Relaxed structures from a DFT study of C on Si's site next to Si on C's site in SiC (P63mc); 4H polytype

They can include metastable forms, forms that only their symmetry keeps from distorting, and reference structures, such as a clean host or a free molecule. Many lattices were held, and may come from another functional. Learned potentials proposed many of the starting structures, and made any amorphous part.

A supercell with the defect (48 C and 48 Si atoms), relaxed in r2SCAN:
96
Lattice="9.2337 5.3311 0 -9.2337 5.3311 0 0 5.3311 10.0772" pbc="T T T"
Si -4.592 2.675 0.009
Si -1.565 2.677 0.009
Si 1.494 2.654 0.003
Si 0.026 5.31 -0.001
Si 3.128 5.317 0.008
Si 9.184 5.317 0.008
Si 1.584 7.987 0.004
C 6.159 5.568 0.085
Si -4.786 7.93 0.08
Si -1.37 7.928 0.079
C 6.155 5.391 1.748
C -1.539 2.679 1.894
C 1.531 2.66 1.896
C -6.167 5.33 1.892
C -3.078 5.342 1.886
C 0.01 5.33 1.892
C 3.077 5.327 1.891
C -4.658 7.977 1.949
C -1.499 7.976 1.948
C 1.547 7.991 1.896
C 4.617 8.01 1.893
C 0 10.658 1.891
Si -0.004 1.775 2.516
Si 1.54 4.435 2.526
Si -4.622 4.452 2.515
Si -1.533 4.452 2.515
Si 4.627 4.456 2.484
Si -3.077 7.115 2.517
Si 3.082 7.106 2.516
Si 6.156 7.122 2.506
Si -1.549 9.786 2.485
Si 1.538 9.766 2.527
Si -6.18 7.095 2.559
Si 0.025 7.095 2.559
C -1.536 4.447 4.403
C 1.537 4.438 4.424
C -6.164 7.1 4.442
C -3.077 7.125 4.395
C 0.009 7.1 4.442
C 3.07 7.101 4.401
C 6.156 7.107 4.398
C -4.604 9.783 4.396
C -1.55 9.783 4.396
C 1.542 9.769 4.424
C 4.615 9.778 4.403
C 0.009 12.433 4.401
Si 3.079 5.331 5.032
Si -3.078 5.357 4.992
Si -7.698 7.993 5.048
Si -4.614 8.001 5.035
Si -1.541 8.001 5.035
Si 1.542 7.993 5.048
Si 4.604 7.991 5.005
Si 7.708 7.991 5.005
Si -3.078 10.671 5.037
Si -0.001 10.662 5.033
Si -0.005 5.328 5.058
Si 3.083 10.66 5.058
C 6.155 10.701 6.843
C -4.612 7.998 6.933
C -1.546 7.998 6.934
C 1.536 7.993 6.931
C 4.592 7.985 6.877
C -6.162 10.66 6.925
C -3.079 10.671 6.929
C 0.004 10.66 6.925
C -1.516 13.316 6.878
C 1.54 13.324 6.931
C -0.02 5.33 6.955
C 3.096 10.661 6.955
Si 6.154 8.908 7.358
Si -4.625 11.558 7.549
Si -1.534 11.558 7.549
Si -1.581 6.216 7.58
Si 1.526 6.217 7.561
Si -6.153 8.882 7.557
Si -3.079 8.897 7.562
Si -0.006 8.882 7.557
Si 3.072 8.878 7.563
Si 1.549 11.548 7.561
Si 4.655 11.547 7.58
Si 0.003 14.209 7.563
C -4.647 11.534 9.45
C -1.512 11.532 9.45
C -1.688 6.205 9.532
C 1.497 6.211 9.455
C -6.132 8.869 9.452
C -3.079 8.91 9.456
C -0.026 8.869 9.453
C 3 8.874 9.457
Si 6.155 9.158 9.547
C 1.578 11.543 9.456
C 4.764 11.534 9.53
C 0.076 14.205 9.458
Si -6.183 10.641 10.076
Si -3.079 10.679 10.075

A supercell with the defect (48 C and 48 Si atoms), relaxed in HSE06:
96
Lattice="9.2337 5.3311 0 -9.2337 5.3311 0 0 5.3311 10.0772" pbc="T T T"
Si -4.591 2.674 0.008
Si -1.565 2.676 0.009
Si 1.493 2.654 0.003
Si 3.131 5.317 0.007
Si 9.18 5.317 0.008
Si 1.584 7.986 0.003
C 6.158 5.573 0.086
Si -4.788 7.929 0.081
Si -1.369 7.928 0.08
C 6.155 5.392 1.736
C -1.539 2.679 1.894
C 1.531 2.66 1.896
C -6.167 5.33 1.892
C -3.078 5.341 1.887
C 0.011 5.331 1.892
C 3.077 5.327 1.891
C -4.658 7.977 1.949
C -1.499 7.977 1.949
C 1.547 7.992 1.896
C 4.616 8.01 1.894
C 0 10.659 1.891
Si -0.004 1.775 2.516
Si 1.541 4.436 2.527
Si -4.622 4.452 2.515
Si -1.533 4.452 2.515
Si 4.629 4.457 2.481
Si -3.077 7.116 2.516
Si 3.082 7.106 2.516
Si 6.156 7.122 2.505
Si -1.55 9.787 2.482
Si 1.538 9.767 2.527
Si -6.181 7.095 2.559
Si 0.025 7.095 2.56
C -1.535 4.447 4.404
C 1.537 4.438 4.425
C -6.164 7.1 4.443
C -3.077 7.125 4.395
C 0.009 7.1 4.443
C 3.07 7.101 4.401
C 6.156 7.106 4.397
C -4.603 9.783 4.394
C -1.551 9.784 4.395
C 1.542 9.769 4.425
C 4.615 9.778 4.403
C 0.009 12.433 4.401
Si 3.08 5.331 5.031
Si -3.078 5.357 4.99
Si -7.698 7.993 5.048
Si -4.614 8.001 5.034
Si -1.542 8.001 5.034
Si 1.542 7.993 5.048
Si 4.604 7.991 5.004
Si 7.708 7.991 5.004
Si -3.078 10.67 5.037
Si -0.002 10.662 5.032
Si -0.005 5.328 5.059
Si 3.083 10.659 5.059
C 6.155 10.702 6.84
C -4.612 7.997 6.934
C -1.546 7.997 6.934
C 1.536 7.993 6.932
C 4.593 7.985 6.877
C -6.162 10.659 6.925
C -3.079 10.671 6.929
C 0.004 10.659 6.925
C -1.517 13.316 6.878
C 1.539 13.324 6.931
C -0.021 5.33 6.957
C 3.097 10.661 6.957
Si 6.154 8.909 7.355
Si -4.625 11.558 7.55
Si -1.534 11.558 7.55
Si -1.582 6.215 7.583
Si 1.526 6.217 7.561
Si -6.153 8.882 7.557
Si -3.079 8.897 7.562
Si -0.006 8.882 7.557
Si 3.073 8.878 7.563
Si 1.549 11.548 7.561
Si 4.657 11.546 7.583
Si 0.002 14.209 7.564
C -4.647 11.534 9.45
C -1.512 11.533 9.45
C -1.697 6.202 9.537
C 1.496 6.211 9.455
C -6.131 8.868 9.452
C -3.079 8.911 9.456
C -0.026 8.869 9.453
C 3 8.874 9.457
Si 6.155 9.164 9.549
C 1.58 11.543 9.456
C 4.774 11.53 9.534
C 0.076 14.205 9.458
Si -6.184 10.641 10.076
Si 0.027 10.641 10.076
Si -3.079 10.68 10.075

A supercell with the defect (48 C and 48 Si atoms), relaxed in PBEsol:
96
Lattice="9.2337 5.3311 0 -9.2337 5.3311 0 0 5.3311 10.0772" pbc="T T T"
Si -4.592 2.674 0.008
Si -1.564 2.677 0.009
Si 1.494 2.653 0.003
Si 3.135 5.317 0.005
Si 9.176 5.318 0.006
Si 1.584 7.986 0.004
C 6.159 5.583 0.088
Si -4.788 7.927 0.081
Si -1.368 7.925 0.08
C 6.155 5.394 1.728
C -1.539 2.68 1.895
C 1.532 2.66 1.896
C -6.168 5.331 1.891
C -3.078 5.342 1.886
C 0.011 5.331 1.891
C 3.078 5.327 1.89
C 1.546 7.992 1.896
C 4.616 8.01 1.894
C -0.001 10.658 1.891
C -4.657 7.978 1.951
C -1.5 7.977 1.95
Si -0.004 1.775 2.515
Si 1.541 4.436 2.527
Si -4.622 4.453 2.515
Si -1.533 4.453 2.515
Si 4.633 4.458 2.48
Si -3.077 7.117 2.516
Si 3.082 7.106 2.515
Si 6.156 7.121 2.506
Si -1.554 9.789 2.48
Si 1.538 9.767 2.527
Si -6.181 7.095 2.56
Si 0.026 7.095 2.561
C -1.535 4.447 4.404
C 1.537 4.439 4.425
C -6.164 7.1 4.444
C -3.077 7.126 4.395
C 0.009 7.1 4.444
C 3.07 7.1 4.4
C 6.156 7.106 4.398
C -4.602 9.783 4.393
C -1.552 9.784 4.393
C 1.543 9.769 4.425
C 4.615 9.778 4.404
C 0.01 12.433 4.4
Si 3.08 5.33 5.031
Si -3.078 5.357 4.99
Si -7.698 7.993 5.049
Si -4.614 8.001 5.034
Si -1.541 8.001 5.035
Si 1.543 7.993 5.049
Si 4.604 7.991 5.003
Si 7.708 7.992 5.004
Si -3.078 10.67 5.038
Si -0.002 10.662 5.031
Si -0.006 5.328 5.061
Si 3.084 10.66 5.061
C 6.155 10.701 6.842
C -4.612 7.996 6.934
C -1.546 7.996 6.935
C 1.537 7.993 6.932
C 4.591 7.984 6.877
C -6.162 10.659 6.924
C -3.079 10.67 6.929
C 0.004 10.659 6.924
C -1.516 13.315 6.878
C 1.538 13.324 6.931
C -0.022 5.33 6.958
C 3.098 10.661 6.958
Si 6.154 8.905 7.354
Si -4.626 11.557 7.549
Si -1.534 11.557 7.549
Si -1.583 6.215 7.587
Si 1.526 6.216 7.56
Si -6.154 8.881 7.557
Si -3.08 8.896 7.562
Si -0.005 8.882 7.557
Si 3.073 8.877 7.564
Si 1.548 11.548 7.561
Si 4.657 11.546 7.587
Si 0.001 14.208 7.564
C -4.647 11.532 9.448
C -1.512 11.53 9.448
C -1.703 6.2 9.54
C 1.494 6.21 9.455
C -6.131 8.868 9.452
C -3.079 8.911 9.456
C -0.026 8.869 9.452
C 3 8.875 9.456
C 1.582 11.543 9.456
C 4.779 11.528 9.537
C 0.076 14.206 9.457
Si 6.155 9.167 9.551
Si -6.185 10.641 10.075
Si 0.029 10.641 10.076
Si -3.079 10.68 10.074

A supercell with the defect (48 C and 48 Si atoms), relaxed in RPBE:
96
Lattice="9.2337 5.3311 0 -9.2337 5.3311 0 0 5.3311 10.0772" pbc="T T T"
Si -4.593 2.675 0.008
Si -1.564 2.677 0.009
Si 1.494 2.653 0.003
Si 3.133 5.317 0.005
Si 9.178 5.318 0.006
Si 1.584 7.986 0.004
C 6.159 5.577 0.087
Si -4.787 7.928 0.08
Si -1.369 7.926 0.08
C 6.155 5.392 1.737
C -1.539 2.68 1.895
C 1.531 2.66 1.896
C -6.168 5.331 1.891
C -3.078 5.342 1.886
C 0.011 5.331 1.891
C 3.078 5.327 1.89
C 1.546 7.992 1.896
C 4.616 8.01 1.894
C -0.001 10.658 1.891
C -4.657 7.978 1.951
C -1.5 7.977 1.95
Si -0.004 1.775 2.516
Si 1.541 4.436 2.527
Si -4.622 4.453 2.515
Si -1.533 4.453 2.515
Si 4.632 4.458 2.482
Si -3.077 7.116 2.516
Si 3.082 7.106 2.516
Si 6.156 7.122 2.507
Si -1.553 9.788 2.482
Si 1.538 9.767 2.527
Si -6.181 7.095 2.56
Si 0.026 7.095 2.56
C -1.535 4.447 4.404
C 1.537 4.439 4.424
C -6.163 7.1 4.443
C -3.077 7.126 4.395
C 0.009 7.1 4.443
C 3.07 7.101 4.4
C 6.156 7.106 4.398
C -4.603 9.783 4.394
C -1.551 9.784 4.394
C 1.542 9.769 4.424
C 4.614 9.778 4.404
C 0.009 12.433 4.4
Si 3.08 5.331 5.031
Si -3.078 5.357 4.99
Si -7.698 7.993 5.048
Si -4.614 8.001 5.035
Si -1.541 8.001 5.035
Si 1.543 7.993 5.048
Si 4.604 7.991 5.004
Si 7.708 7.992 5.004
Si -3.078 10.67 5.038
Si -0.002 10.662 5.031
Si -0.005 5.328 5.06
Si 3.083 10.66 5.06
C 6.155 10.702 6.843
C -4.612 7.996 6.934
C -1.545 7.996 6.935
C 1.537 7.993 6.932
C 4.591 7.984 6.878
C -6.162 10.659 6.925
C -3.079 10.67 6.929
C 0.004 10.659 6.925
C -1.516 13.315 6.879
C 1.539 13.324 6.931
C -0.022 5.33 6.957
C 3.097 10.661 6.957
Si 6.154 8.906 7.356
Si -4.625 11.558 7.549
Si -1.534 11.557 7.55
Si -1.582 6.215 7.586
Si 1.526 6.217 7.561
Si -6.154 8.882 7.557
Si -3.079 8.896 7.562
Si -0.005 8.882 7.557
Si 3.074 8.878 7.564
Si 1.548 11.548 7.561
Si 4.656 11.546 7.586
Si 0.001 14.209 7.564
C -4.647 11.532 9.448
C -1.513 11.531 9.448
C -1.696 6.202 9.536
C 1.495 6.21 9.455
C -6.132 8.869 9.451
C -3.079 8.911 9.456
C -0.026 8.869 9.452
C 3 8.875 9.456
Si 6.155 9.163 9.548
C 1.581 11.543 9.456
C 4.773 11.53 9.534
C 0.076 14.206 9.457
Si -6.185 10.642 10.075
Si 0.028 10.642 10.076
Si -3.079 10.68 10.074
